Relaxed structures from a DFT study of a free-standing (100) film of 6 cation layers cut from monoclinic (P21/c) Hf0.5Zr0.5O2; Hf and Zr in alternate planes, at -3% biaxial strain, bare

They can include metastable forms, forms that only their symmetry keeps from distorting, and reference structures, such as a clean host or a free molecule. Many lattices were held, and may come from another functional. Learned potentials proposed many of the starting structures, and made any amorphous part.

A bulk crystal (Hf0.5Zr0.5O2), relaxed in r2SCAN+rVV10 with the lattice of the film's plane held:
{"group": "P2_1", "cell": {"a": 5.11, "b": 5.053, "c": 5.206, "beta": 98.73}, "sites": [["Hf", "2a", 0.042, 0.4617, 0.7252], ["O", "2a", 0.0652, 0.6371, 0.0811], ["O", "2a", 0.235, 0.24, 0.4503], ["O", "2a", 0.2612, 0.7571, 0.548], ["O", "2a", 0.4331, 0.3686, 0.9123], ["Zr", "2a", 0.4584, 0.5355, 0.2732]]}

A film (6 Hf, 24 O and 6 Zr atoms), relaxed in r2SCAN+rVV10:
36
Lattice="5.0526 0 0 0 5.1104 0 0 0 28.6" pbc="T T F"
O 0.734 1.131 7.023
O 1.72 3.677 7.011
Zr 2.193 0.225 7.97
Hf 0.303 2.777 8.065
O 3.717 1.531 8.861
O 3.857 4.067 8.852
O 1.287 1.634 9.472
O 1.243 4.177 9.465
Zr 4.82 0.319 10.311
Hf 2.749 2.881 10.306
O 4.34 2.157 11.313
O 3.202 4.705 11.287
O 1.818 2.717 12.135
O 0.669 0.166 12.165
Hf 0.198 1.996 13.142
Zr 2.325 4.555 13.136
O 3.747 0.734 14.048
O 3.832 3.27 14.04
O 1.306 0.795 14.559
O 1.221 3.331 14.552
Hf 2.725 2.068 15.458
Zr 4.851 4.62 15.463
O 3.195 3.899 16.435
O 4.345 1.348 16.465
O 1.814 1.908 17.286
O 0.676 4.47 17.313
Hf 0.223 1.184 18.294
Zr 2.293 3.745 18.288
O 3.814 2.431 19.127
O 3.769 4.998 19.135
O 1.191 2.534 19.738
O 1.331 5.108 19.748
Hf 2.83 1.288 20.534
Zr 4.72 3.841 20.63
O 4.246 0.388 21.589
O 3.26 2.935 21.577

A film (6 Hf, 24 O and 6 Zr atoms), relaxed in r2SCAN+rVV10:
36
Lattice="5.0526 0 0 0 5.1104 0 0 0 28.6" pbc="T T F"
O 0.753 1.128 7.012
O 1.74 3.674 7
Zr 2.213 0.222 7.959
Hf 0.323 2.774 8.055
O 3.877 4.065 8.842
O 3.736 1.529 8.851
O 1.307 1.632 9.462
O 1.262 4.175 9.455
Zr 4.839 0.317 10.301
Hf 2.769 2.879 10.295
O 4.36 2.155 11.302
O 3.221 4.703 11.276
O 1.838 2.714 12.124
O 0.688 0.164 12.154
Hf 0.218 1.994 13.131
Zr 2.343 4.553 13.125
O 3.766 0.732 14.037
O 3.851 3.268 14.029
O 1.325 0.792 14.548
O 1.24 3.328 14.541
Hf 2.746 2.066 15.445
Zr 4.868 4.618 15.452
O 3.216 3.892 16.427
O 4.364 1.343 16.456
O 1.834 1.904 17.274
O 0.696 4.467 17.299
Hf 0.244 1.173 18.286
Zr 2.311 3.728 18.282
O 3.865 2.491 19.113
O 3.759 5.059 19.104
O 1.34 2.447 19.755
O 1.225 5.023 19.754
Hf 2.849 1.131 20.529
Zr 4.742 3.687 20.626
O 4.243 2.06 21.6
O 3.307 4.626 21.587

A film (6 Hf, 24 O and 6 Zr atoms), relaxed in r2SCAN+rVV10:
36
Lattice="5.0526 0 0 0 5.1104 0 0 0 28.9" pbc="T T F"
O 0.741 1.115 7.011
O 1.728 3.661 7
Zr 2.201 0.21 7.957
Hf 0.31 2.761 8.054
O 3.724 1.516 8.849
O 3.865 4.053 8.84
O 1.295 1.618 9.46
O 1.251 4.162 9.454
Zr 4.828 0.304 10.299
Hf 2.755 2.866 10.293
O 4.352 2.146 11.295
O 3.211 4.69 11.277
O 1.832 2.697 12.123
O 0.68 0.153 12.152
Hf 0.199 1.984 13.123
Zr 2.335 4.54 13.127
O 3.756 0.72 14.036
O 3.84 3.254 14.031
O 1.213 3.319 14.519
O 1.303 0.782 14.556
Hf 2.725 2.058 15.413
Zr 4.88 4.617 15.486
O 3.105 3.975 16.319
O 4.306 1.339 16.484
O 1.733 2.014 17.218
O 0.507 4.431 17.403
Zr 2.453 3.711 18.195
Hf 0.263 1.2 18.314
O 3.844 2.478 18.984
O 1.83 0.163 19.334
O 1.399 2.648 19.889
O 4.337 0.181 20.003
Hf 2.915 1.459 20.735
Zr 0.485 4.089 21.012
O 4.104 2.804 21.685
O 1.747 0.257 21.9
